Relaxed point defects in TaMg2Cu3O6 (C2/m)

Each is one defect in a periodic cell, named by the atoms that it adds and removes. Nearby atoms may have rearranged, and its site needn't be the most stable one. Unless it was free, the lattice is the bulk crystal's, which may come from another functional.

Ta in place of one O atom (Cu24Mg16O47Ta9, charge +6, atomic moments summing to 0.7 μB), loosely relaxed in r2SCAN:
96
Lattice="-10.6809 0 0.0003 1.7828 9.2387 -5.7262 1.7828 -9.2387 -5.7262" pbc="T T T"
O 2.675 -1.555 -10.469
O -5.497 0.024 -10.457
O -2.661 -1.478 -10.434
O 2.623 1.471 -10.407
O -0.511 0.209 -9.974
Cu 0.856 3.669 -8.812
Cu 0.092 -3.241 -8.75
Cu -3.392 1.735 -8.73
Cu -2.617 -4.666 -8.555
Cu -5.315 -3.102 -8.625
Cu -7.95 -1.599 -8.64
Cu -2.753 -1.554 -8.605
Cu 0.436 -0.827 -8.602
Cu -5.313 0.071 -8.639
Cu 2.643 1.592 -8.597
Cu -5.364 3.166 -8.622
Cu -2.844 4.442 -8.633
Ta -0.865 1.505 -8.33
O -0.214 2.934 -6.985
O 0.061 -2.959 -6.928
O 0.037 0.209 -6.944
O -2.431 1.385 -6.95
O 0.017 5.974 -6.881
O -7.984 -4.612 -6.826
O -5.353 -3.132 -6.794
O -2.673 -1.493 -6.771
O -7.999 -1.419 -6.813
O -5.201 0.061 -6.804
O -8.002 1.508 -6.781
O -5.32 3.152 -6.78
O -2.636 4.531 -6.814
O -7.892 4.606 -6.82
O -5.357 6.132 -6.777
O -5.373 -6.178 -6.713
O -2.587 -4.659 -6.697
O -2.789 -7.742 -6.573
O -0.185 -6.134 -6.646
Ta -0.774 -4.38 -6.019
Ta -0.897 4.534 -5.858
Mg -0.786 7.513 -5.883
Mg -6.446 -7.66 -5.834
Ta -6.269 -4.598 -5.829
Mg -8.821 -3.001 -5.756
Mg -6.181 -1.537 -5.768
Mg 1.797 6.108 -5.773
Mg -3.584 -6.079 -5.699
Mg 1.705 -6.148 -5.704
Mg -3.563 -3.093 -5.701
Mg -0.886 -1.431 -5.744
Ta -8.77 0.048 -5.697
Ta -3.544 -0.033 -5.736
Mg -6.153 1.584 -5.74
Mg -8.805 3.072 -5.735
Mg -3.565 3.114 -5.656
Ta -6.206 4.635 -5.732
Mg -3.571 6.08 -5.745
Mg -6.299 7.702 -5.737
Mg -0.979 -7.697 -5.594
Mg -0.863 1.538 -5.376
O 0.78 -4.518 -4.772
O -1.67 -3.142 -4.791
O 0.907 -1.407 -4.8
O 0.786 4.51 -4.811
O -1.724 6.033 -4.849
O -7.156 -6.07 -4.731
O -4.579 -4.618 -4.723
O -7.068 -3.128 -4.731
O -4.389 -1.46 -4.725
O -7.133 0.027 -4.682
O -1.847 -0.01 -4.654
O -4.311 1.476 -4.691
O 0.994 1.511 -4.717
O -7.03 3.148 -4.689
O -1.749 3.16 -4.659
O -4.517 4.634 -4.665
O -7.101 6.104 -4.73
O -2.244 -6.513 -4.091
Cu -1.638 -3.147 -2.967
Cu -9.61 -4.433 -2.932
Cu -7.122 -3.11 -2.891
Cu 0.829 -1.478 -2.938
Cu -4.448 -1.373 -2.885
Cu 0.89 1.571 -2.884
Cu 0.867 4.519 -2.949
Cu -1.904 0.001 -2.798
Cu -7.016 0.14 -2.819
Cu -4.464 1.504 -2.785
Cu -7.095 3.039 -2.844
Cu -1.906 3.132 -2.799
O -9.895 -1.452 -1.093
O -9.99 1.501 -1.071
O -4.425 -1.512 -1.028
O -1.898 -0.01 -0.943
O -7.068 0.109 -0.932
Ta -5.346 -0.162 -0.108
Ta -0.085 -0.01 -0.048

Ta in place of one O atom (Cu24Mg16O47Ta9, charge -2, atomic moments summing to 0.8 μB), loosely relaxed in r2SCAN:
96
Lattice="-10.6809 0 0.0003 1.7828 9.2387 -5.7262 1.7828 -9.2387 -5.7262" pbc="T T T"
Ta 3.525 0.012 -11.367
Ta -1.819 -0.069 -11.27
O 0.146 0.03 -10.456
O 2.697 -1.512 -10.397
O -5.42 -0.012 -10.411
O 2.691 1.475 -10.443
Ta -0.809 1.696 -9.391
Cu -3.216 1.627 -8.755
Cu -2.341 -0.629 -8.718
Cu -2.196 3.862 -8.733
Cu -2.496 -4.615 -8.579
Cu -7.995 -4.544 -8.585
Cu -5.5 -3.102 -8.592
Cu 2.664 -1.628 -8.563
Cu 0.314 -0.442 -8.576
Cu -5.245 0.04 -8.597
Cu 2.064 1.784 -8.624
Cu -5.26 3.105 -8.588
Cu -8.01 4.581 -8.573
Cu 0.007 -3.178 -8.492
Cu 0.357 3.753 -8.437
O -2.718 -1.429 -6.909
O -5.459 -6.134 -6.758
O -7.912 -4.589 -6.764
O -5.417 -3.096 -6.77
O -5.326 -0.002 -6.775
O 0.094 -0.04 -6.755
O -5.397 3.146 -6.757
O -2.584 4.617 -6.752
O -5.415 6.078 -6.764
O -0.03 6.096 -6.755
O -0.017 -6.034 -6.708
O -2.524 -4.565 -6.746
O -8.038 -1.487 -6.731
O -8.097 1.466 -6.75
O -2.673 1.543 -6.668
O -7.945 4.607 -6.728
O -0.063 -3.208 -6.645
O -0.034 3.098 -6.599
Mg -0.895 -7.773 -6.216
Mg -3.579 -6.166 -6.175
Ta -3.529 0.01 -5.864
Mg 1.775 -6.129 -5.781
Mg 1.757 -3.088 -5.757
Mg -3.557 -3.036 -5.837
Mg -0.895 -1.569 -5.795
Mg -6.249 1.537 -5.756
Mg -3.547 6.144 -5.766
Mg -0.878 7.656 -5.752
Mg -6.332 -7.668 -5.727
Mg -6.214 -1.515 -5.682
Ta -8.884 0.004 -5.69
Mg -3.562 3.077 -5.694
Mg 1.761 3.083 -5.662
Ta -6.227 4.617 -5.694
Ta -0.931 4.606 -5.735
Mg 1.776 6.15 -5.737
Mg -6.241 7.69 -5.714
Ta -6.209 -4.573 -5.641
Mg -0.906 1.537 -5.631
Ta -0.943 -4.689 -5.376
O -1.908 -6.461 -5.146
O -4.509 -4.56 -4.797
O -4.463 1.474 -4.777
O -7.126 -6.076 -4.697
O 0.918 -4.617 -4.698
O -7.107 -3.099 -4.677
O -1.822 -3.026 -4.741
O 0.926 -1.491 -4.673
O -4.382 -1.437 -4.715
O -1.849 -0.052 -4.748
O 0.911 1.455 -4.652
O -7.105 3.11 -4.695
O -4.526 4.602 -4.68
O 0.834 4.661 -4.68
O -7.112 6.09 -4.684
O -4.466 7.587 -4.74
O -7.187 0.006 -4.64
O -1.772 3.159 -4.622
O -1.729 6.092 -4.621
Cu -4.603 1.322 -2.981
Cu -1.816 -3.056 -2.884
Cu -7.236 -3.039 -2.856
Cu -1.758 -0.228 -2.935
Cu -7.245 3.026 -2.869
Cu -9.792 -1.524 -2.836
Cu -4.388 -1.407 -2.847
Cu -7.093 0.069 -2.769
Cu -9.776 1.481 -2.829
Cu -1.791 3.29 -2.803
O -4.612 1.294 -1.182
O -1.644 -0.104 -1.11
O -9.82 -1.484 -0.998
O -4.43 -1.501 -0.982
O -9.87 1.482 -1.009
O -7.081 0.097 -0.887

Ta in place of one O atom (Cu24Mg16O47Ta9, charge -4, atomic moments summing to 0.8 μB), loosely relaxed in r2SCAN:
96
Lattice="-10.6809 0 0.0003 1.7828 9.2387 -5.7262 1.7828 -9.2387 -5.7262" pbc="T T T"
Ta 3.525 0.024 -11.357
Ta -1.796 -0.068 -11.274
O 0.159 0.082 -10.631
O 2.691 -1.503 -10.395
O -5.424 -0.045 -10.406
O 2.733 1.485 -10.446
Ta -0.861 1.688 -9.405
Cu -2.29 -0.603 -8.708
Cu -3.25 1.634 -8.713
Cu -2.141 3.853 -8.711
Cu -2.495 -4.601 -8.573
Cu 2.66 -4.533 -8.608
Cu -5.497 -3.096 -8.596
Cu 2.6 -1.584 -8.559
Cu -5.187 0.027 -8.591
Cu 1.859 1.74 -8.631
Cu -5.257 3.117 -8.582
Cu 2.602 4.542 -8.58
Cu 0.017 -3.15 -8.528
Cu 0.259 -0.446 -8.534
Cu 0.316 3.701 -8.425
O -2.703 -1.469 -6.911
O -7.91 -4.586 -6.787
O -5.42 -3.084 -6.777
O -5.361 -0.01 -6.765
O -5.413 6.092 -6.765
O -0.006 6.135 -6.753
O -5.459 -6.135 -6.747
O -0.004 -6.046 -6.721
O -2.53 -4.556 -6.743
O -0.059 -3.205 -6.669
O -8.038 -1.488 -6.721
O -8.077 1.453 -6.722
O -5.393 3.13 -6.748
O -7.951 4.612 -6.715
O -2.669 4.624 -6.724
O 0.079 -0.012 -6.618
O -2.646 1.584 -6.641
O 0.006 3.049 -6.553
Mg -0.912 -7.778 -6.243
Mg -3.574 -6.167 -6.185
Ta -3.526 0.015 -5.964
Ta -0.937 4.596 -5.871
Mg 1.785 -6.136 -5.789
Mg 1.753 -3.089 -5.769
Mg -3.553 -3.035 -5.826
Mg -0.887 -1.582 -5.774
Mg -0.881 7.669 -5.757
Mg -6.299 -7.676 -5.654
Ta -6.209 -4.569 -5.651
Mg -6.217 -1.511 -5.661
Ta -8.894 0.013 -5.695
Mg -6.257 1.526 -5.729
Ta -6.231 4.618 -5.737
Mg -3.544 6.151 -5.744
Mg 1.777 6.159 -5.714
Mg -6.232 7.698 -5.705
Mg -0.895 1.536 -5.557
Mg -8.911 3.083 -5.628
Mg -3.562 3.084 -5.646
Ta -0.926 -4.711 -5.363
O -1.913 -6.447 -5.17
O -4.53 -4.528 -4.795
O -1.891 -0.063 -4.759
O -4.456 1.461 -4.802
O -7.13 -6.052 -4.692
O 0.939 -4.619 -4.724
O -7.113 -3.1 -4.683
O -1.811 -3.045 -4.742
O 0.946 -1.526 -4.653
O -4.37 -1.429 -4.749
O -7.094 3.12 -4.686
O -4.554 4.607 -4.665
O 0.808 4.673 -4.702
O -7.104 6.084 -4.683
O -1.712 6.072 -4.669
O -4.453 7.587 -4.741
O -7.181 -0.005 -4.611
O 0.95 1.47 -4.595
O -1.755 3.193 -4.63
Cu -1.787 -0.258 -2.955
Cu -4.615 1.308 -3.014
Cu -1.8 -3.106 -2.884
Cu -7.274 -3.046 -2.861
Cu -4.365 -1.409 -2.879
Cu -7.255 3.009 -2.861
Cu -9.759 -1.562 -2.823
Cu -7.106 0.074 -2.753
Cu -9.673 1.491 -2.787
Cu -1.779 3.337 -2.813
O -4.64 1.323 -1.227
O -1.596 -0.089 -1.147
O -9.803 -1.497 -0.992
O -4.428 -1.524 -1.021
O -9.816 1.491 -0.98
O -7.084 0.103 -0.881

Ta in place of one Cu atom (Cu23Mg16O48Ta9, charge +4), loosely relaxed in r2SCAN:
96
Lattice="-10.6809 0 0.0003 1.7828 9.2387 -5.7262 1.7828 -9.2387 -5.7262" pbc="T T T"
Ta -7.1 -0.016 -11.385
O -2.674 -1.531 -10.443
O 2.672 -1.459 -10.401
O -5.395 -0.027 -10.404
O -0.117 -0.009 -10.427
O -2.682 1.443 -10.424
O 2.826 1.566 -10.08
Cu -5.415 -3.175 -8.666
Cu 2.674 -4.557 -8.59
Cu 2.674 -1.639 -8.592
Cu -2.666 -1.523 -8.59
Cu -5.184 -0.067 -8.585
Cu -0.15 -0.067 -8.598
Cu -2.667 1.429 -8.591
Ta 2.674 2.798 -8.591
Cu -5.303 3.049 -8.623
Cu -0.029 3.05 -8.557
Cu 0.082 -3.174 -8.514
O -8.16 1.565 -7.101
O -7.811 4.221 -7.107
O -5.415 -6.116 -6.788
O -5.37 -3.151 -6.81
O -8.005 -1.459 -6.783
O -5.216 -0.009 -6.755
O 0.062 -0.026 -6.778
O -2.652 1.444 -6.758
O -5.308 3.082 -6.807
O -2.564 4.604 -6.758
O -5.414 6.038 -6.803
O -0.025 -6.156 -6.68
O -2.607 -4.674 -6.737
O -7.988 -4.604 -6.74
O -2.658 -1.531 -6.737
O -0.012 3.133 -6.746
O -0.033 6.112 -6.73
O 0.048 -3.236 -6.639
Mg 1.816 -6.16 -5.835
Ta -6.208 -4.603 -5.791
Mg -8.819 -3.02 -5.778
Ta 1.766 -0.016 -5.798
Mg -3.492 3.023 -5.752
Mg -6.241 7.667 -5.766
Mg -6.242 -7.723 -5.744
Mg -0.991 -7.725 -5.728
Mg -3.623 -6.215 -5.702
Ta -0.961 -4.67 -5.749
Mg -3.567 -3.088 -5.709
Mg -0.874 -1.571 -5.689
Mg -6.198 -1.518 -5.742
Ta -3.506 -0.038 -5.705
Mg -6.123 1.514 -5.725
Mg -0.873 1.516 -5.711
Ta -6.16 4.568 -5.707
Ta -0.907 4.634 -5.662
Mg -3.55 6.151 -5.746
Mg 1.704 6.216 -5.677
Mg -0.919 7.721 -5.714
Mg 1.75 3.08 -5.621
O -7.204 0.084 -4.794
O -7.091 3.081 -4.773
O -7.163 6.004 -4.814
O -7.104 -6.106 -4.708
O -4.552 -4.636 -4.694
O -1.704 -3.2 -4.651
O -7.083 -3.126 -4.724
O -4.405 -1.511 -4.696
O 0.969 -1.454 -4.713
O -4.357 1.471 -4.695
O 0.969 1.46 -4.721
O -1.702 3.121 -4.665
O -4.511 4.564 -4.719
O 0.871 4.634 -4.713
O -1.807 -6.157 -4.647
O -1.814 -0.025 -4.645
O -1.747 6.088 -4.644
O 0.695 -5.017 -4.348
Cu -4.449 -4.619 -2.863
Cu 0.887 -3.694 -2.862
Cu -7.166 -3.067 -2.901
Cu -4.45 -1.547 -2.865
Cu 0.892 -1.324 -2.865
Cu -7.151 0.087 -2.93
Cu -4.448 1.517 -2.864
Cu 0.891 1.498 -2.865
Cu -7.128 3.051 -2.909
Cu -4.45 4.525 -2.865
Cu -1.734 -3.068 -2.827
Cu -1.749 0.087 -2.799
Cu -1.77 3.05 -2.818
O -7.084 -0.025 -1.084
O -9.867 -1.454 -1.016
O -4.494 -1.512 -1.034
O -9.867 1.46 -1.009
O -4.541 1.473 -1.033
O -1.695 0.083 -0.936
Ta -5.392 -0.038 -0.026

Ta in place of one Cu atom (Cu23Mg16O48Ta9, charge +3, atomic moments summing to 0.9 μB), loosely relaxed in r2SCAN:
96
Lattice="-10.6809 0 0.0003 1.7828 9.2387 -5.7262 1.7828 -9.2387 -5.7262" pbc="T T T"
Ta -7.105 -0.013 -11.379
O -2.676 -1.527 -10.442
O 2.674 -1.465 -10.401
O -5.39 -0.026 -10.413
O -0.116 -0.011 -10.424
O -2.678 1.447 -10.432
O 2.812 1.542 -10.115
Cu -5.411 -3.169 -8.67
Cu 2.674 -4.551 -8.59
Cu 2.674 -1.65 -8.592
Cu -2.666 -1.519 -8.59
Cu -5.18 -0.052 -8.591
Cu -0.153 -0.052 -8.591
Cu -2.667 1.449 -8.591
Ta 2.675 2.767 -8.592
Cu -5.275 3.036 -8.626
Cu -0.058 3.037 -8.555
Cu 0.078 -3.169 -8.51
O -8.146 1.542 -7.067
O -7.823 4.22 -7.094
O -5.397 -6.111 -6.803
O -5.368 -3.15 -6.816
O -8.008 -1.465 -6.782
O -5.218 -0.011 -6.758
O 0.057 -0.026 -6.769
O -2.655 1.447 -6.75
O -5.278 3.094 -6.779
O -2.573 4.613 -6.752
O -5.409 6.051 -6.803
O -0.024 -6.155 -6.678
O -2.599 -4.656 -6.743
O -7.985 -4.601 -6.743
O -2.657 -1.527 -6.738
O -0.044 3.132 -6.716
O -0.034 6.114 -6.726
O 0.044 -3.236 -6.637
Mg -6.237 -7.718 -5.757
Mg -8.86 -6.156 -5.828
Ta -6.208 -4.615 -5.777
Mg -8.824 -3.025 -5.776
Ta 1.772 -0.013 -5.803
Mg -6.244 7.664 -5.766
Mg -0.986 -7.721 -5.717
Mg -3.619 -6.206 -5.717
Ta -0.961 -4.679 -5.722
Mg -3.568 -3.085 -5.718
Mg -0.872 -1.575 -5.689
Mg -6.197 -1.525 -5.748
Ta -3.509 -0.034 -5.71
Mg -6.129 1.518 -5.738
Mg -0.879 1.521 -5.699
Mg -3.498 3.033 -5.737
Ta -6.156 4.559 -5.734
Ta -0.909 4.623 -5.675
Mg -3.55 6.153 -5.737
Mg 1.708 6.213 -5.679
Mg -0.919 7.713 -5.708
Mg 1.745 3.082 -5.628
O -7.199 0.077 -4.791
O -7.093 3.082 -4.776
O -7.16 6.003 -4.817
O -7.072 -6.108 -4.739
O -1.837 -6.145 -4.676
O -4.543 -4.627 -4.701
O -1.708 -3.188 -4.651
O -7.082 -3.124 -4.728
O -4.406 -1.509 -4.698
O 0.97 -1.453 -4.712
O -4.363 1.465 -4.693
O 0.97 1.457 -4.718
O -1.719 3.126 -4.651
O -4.517 4.583 -4.711
O 0.869 4.637 -4.711
O -1.818 -0.026 -4.646
O -1.748 6.089 -4.639
O 0.707 -5.018 -4.36
Cu -4.449 -4.621 -2.864
Cu 0.888 -3.71 -2.863
Cu -7.163 -3.077 -2.903
Cu -4.449 -1.548 -2.864
Cu 0.891 -1.338 -2.865
Cu -7.143 0.079 -2.93
Cu -4.449 1.516 -2.864
Cu 0.891 1.497 -2.864
Cu -7.12 3.056 -2.918
Cu -4.45 4.552 -2.864
Cu -1.736 -3.078 -2.825
Cu -1.756 0.079 -2.8
Cu -1.779 3.055 -2.81
O -7.081 -0.026 -1.084
O -9.868 -1.454 -1.017
O -4.493 -1.51 -1.031
O -9.869 1.458 -1.011
O -4.535 1.466 -1.035
O -1.7 0.076 -0.938
Ta -5.39 -0.034 -0.02

Ta in place of one Mg atom (Cu24Mg15O48Ta9, charge +3), loosely relaxed in r2SCAN:
96
Lattice="-10.6809 0 0.0003 1.7828 9.2387 -5.7262 1.7828 -9.2387 -5.7262" pbc="T T T"
O -2.624 -1.484 -10.416
O 2.704 -1.492 -10.399
O -5.43 0.04 -10.449
O -0.053 -0.011 -10.431
O -2.627 1.49 -10.43
O 2.75 1.568 -10.44
Cu -5.347 -3.064 -8.623
Cu 0.025 -3.117 -8.584
Cu -2.662 -1.526 -8.582
Cu 2.659 -1.549 -8.562
Cu 0.003 -0.002 -8.596
Cu -5.354 0.056 -8.602
Cu -7.987 1.54 -8.58
Cu -2.666 1.529 -8.596
Cu -5.335 3.075 -8.573
Cu 0.047 3.076 -8.605
Cu -2.659 4.617 -8.583
Cu 2.669 4.605 -8.581
O -2.622 -4.617 -6.754
O -5.389 -3.132 -6.783
O -5.268 0.009 -6.767
O 0.081 0.005 -6.767
O -8.034 1.484 -6.755
O -2.706 1.486 -6.767
O -0.027 3.143 -6.774
O -7.938 4.608 -6.758
O -2.601 4.622 -6.759
O -5.375 6.096 -6.76
O -5.424 -6.101 -6.73
O 0.051 -6.111 -6.749
O -7.989 -4.687 -6.744
O -0.017 -3.181 -6.739
O -8.027 -1.495 -6.739
O -2.686 -1.489 -6.747
O -5.373 3.133 -6.747
O -0.018 6.126 -6.73
Mg -6.175 -7.736 -5.724
Mg -0.94 -7.738 -5.731
Mg -3.557 -6.205 -5.732
Ta 1.785 -6.164 -5.744
Ta -6.109 -4.547 -5.718
Ta -1.009 -4.539 -5.717
Mg -3.559 -3.007 -5.733
Mg 1.783 -3.017 -5.73
Mg -6.235 -1.49 -5.716
Mg -0.882 -1.49 -5.743
Ta -3.558 0.027 -5.73
Ta 1.783 0.022 -5.728
Mg -6.227 1.544 -5.71
Mg -0.89 1.544 -5.748
Mg -3.559 3.083 -5.729
Mg 1.783 3.08 -5.73
Ta -6.222 4.609 -5.715
Ta -0.896 4.609 -5.735
Mg -3.558 6.146 -5.728
Mg 1.782 6.088 -5.728
Mg -6.197 7.678 -5.723
Mg -0.921 7.677 -5.73
Ta 1.782 9.08 -5.726
Ta -3.558 9.21 -5.73
O -7.176 -6.113 -4.708
O -1.694 -6.107 -4.725
O 0.874 -4.697 -4.714
O -4.485 -4.617 -4.699
O -7.101 -3.178 -4.713
O -1.736 -3.121 -4.667
O -4.43 -1.49 -4.713
O 0.911 -1.494 -4.718
O -7.196 0.006 -4.69
O -1.849 0.01 -4.692
O -4.41 1.485 -4.692
O 0.918 1.485 -4.706
O -7.091 3.141 -4.682
O -1.745 3.131 -4.709
O -4.516 4.621 -4.695
O 0.822 4.606 -4.699
O -7.1 6.126 -4.722
O -1.742 6.096 -4.693
Cu -7.146 -3.114 -2.868
Cu -9.773 -1.551 -2.894
Cu -4.452 -1.528 -2.877
Cu -7.122 -0.003 -2.861
Cu -1.77 0.052 -2.857
Cu -4.447 1.524 -2.862
Cu 0.874 1.546 -2.883
Cu -1.792 3.078 -2.883
Cu -9.783 4.605 -2.876
Cu -4.45 4.618 -2.871
Cu -1.776 -3.06 -2.828
Cu -7.168 3.08 -2.85
O -9.823 -1.491 -1.057
O -4.491 -1.486 -1.042
O -7.064 -0.01 -1.026
O -1.684 0.039 -1.01
O -4.486 1.489 -1.03
O -9.862 1.562 -1.025

Ta in place of one Mg atom (Cu24Mg15O48Ta9, charge +2, atomic moments summing to 0.8 μB), loosely relaxed in r2SCAN:
96
Lattice="-10.6809 0 0.0003 1.7828 9.2387 -5.7262 1.7828 -9.2387 -5.7262" pbc="T T T"
O -2.618 -1.488 -10.411
O 2.692 -1.509 -10.403
O -5.406 0.019 -10.432
O -0.035 -0.009 -10.431
O -2.616 1.48 -10.413
O 2.747 1.556 -10.437
Cu -5.406 -3.088 -8.599
Cu 0.041 -3.116 -8.601
Cu 2.667 -1.577 -8.565
Cu -2.655 -1.529 -8.576
Cu 0.007 -0.004 -8.593
Cu -5.362 0.065 -8.582
Cu -7.933 1.546 -8.578
Cu -2.676 1.536 -8.58
Cu 0.038 3.074 -8.619
Cu -5.307 2.966 -8.512
O 0.037 -6.114 -6.757
O -8.002 -4.586 -6.837
O -2.635 -4.632 -6.776
O -5.388 -3.132 -6.761
O -0.019 -3.148 -6.753
O 0.076 0.004 -6.761
O -0.03 3.126 -6.789
O -7.921 4.612 -6.774
O -2.613 4.615 -6.782
O -5.384 6.098 -6.752
O -0.024 6.135 -6.771
O -5.445 -6.133 -6.729
O -8.035 -1.475 -6.74
O -2.698 -1.497 -6.74
O -5.274 0.007 -6.747
O -8.032 1.486 -6.749
O -2.709 1.484 -6.748
O -5.374 3.121 -6.7
Ta -0.993 -4.572 -5.789
Ta -0.899 4.614 -5.782
Mg 1.785 6.113 -5.772
Mg -6.166 -7.754 -5.705
Mg -0.91 -7.715 -5.732
Mg -3.579 -6.184 -5.713
Ta -8.811 -6.112 -5.749
Ta -6.204 -4.597 -5.723
Mg -3.596 -3.047 -5.728
Mg 1.768 -2.998 -5.737
Mg -6.236 -1.526 -5.718
Mg -0.889 -1.505 -5.733
Ta -3.563 0.008 -5.721
Ta 1.78 0.027 -5.721
Mg -6.228 1.537 -5.683
Mg -0.893 1.541 -5.738
Mg -3.558 3.078 -5.712
Mg 1.779 3.085 -5.746
Ta -6.228 4.614 -5.697
Mg -3.56 6.149 -5.739
Mg -6.204 7.683 -5.718
Mg -0.911 7.681 -5.748
Ta -8.914 9.121 -5.664
Ta -3.544 9.218 -5.716
O 0.827 4.623 -4.761
O -1.695 -6.09 -4.73
O 0.888 -4.678 -4.733
O -4.497 -4.615 -4.721
O -7.137 -3.185 -4.702
O -1.717 -3.154 -4.701
O -4.43 -1.491 -4.699
O 0.907 -1.48 -4.703
O -7.197 -0.004 -4.682
O -1.847 0.004 -4.688
O -4.407 1.478 -4.676
O 0.918 1.497 -4.701
O -7.106 3.144 -4.674
O -1.732 3.147 -4.716
O -4.504 4.631 -4.702
O -7.11 6.122 -4.708
O -1.736 6.091 -4.715
O -7.11 -6.174 -4.619
Cu -9.775 -4.631 -2.874
Cu -4.472 -4.649 -2.885
Cu -7.164 -3.108 -2.862
Cu -1.774 -3.066 -2.87
Cu -9.777 -1.514 -2.874
Cu -4.453 -1.526 -2.869
Cu -7.116 -0.01 -2.853
Cu -1.761 0.04 -2.854
Cu 0.881 1.552 -2.873
Cu -1.745 3.114 -2.886
Cu -4.446 4.619 -2.882
Cu 0.845 4.719 -2.944
Cu -4.448 1.522 -2.848
Cu -7.182 3.068 -2.843
O -4.487 -1.485 -1.036
O -9.829 -1.449 -1.038
O -7.046 -0.016 -1.019
O -1.671 0.032 -1.011
O -4.486 1.495 -1.015
O -9.837 1.562 -1.013
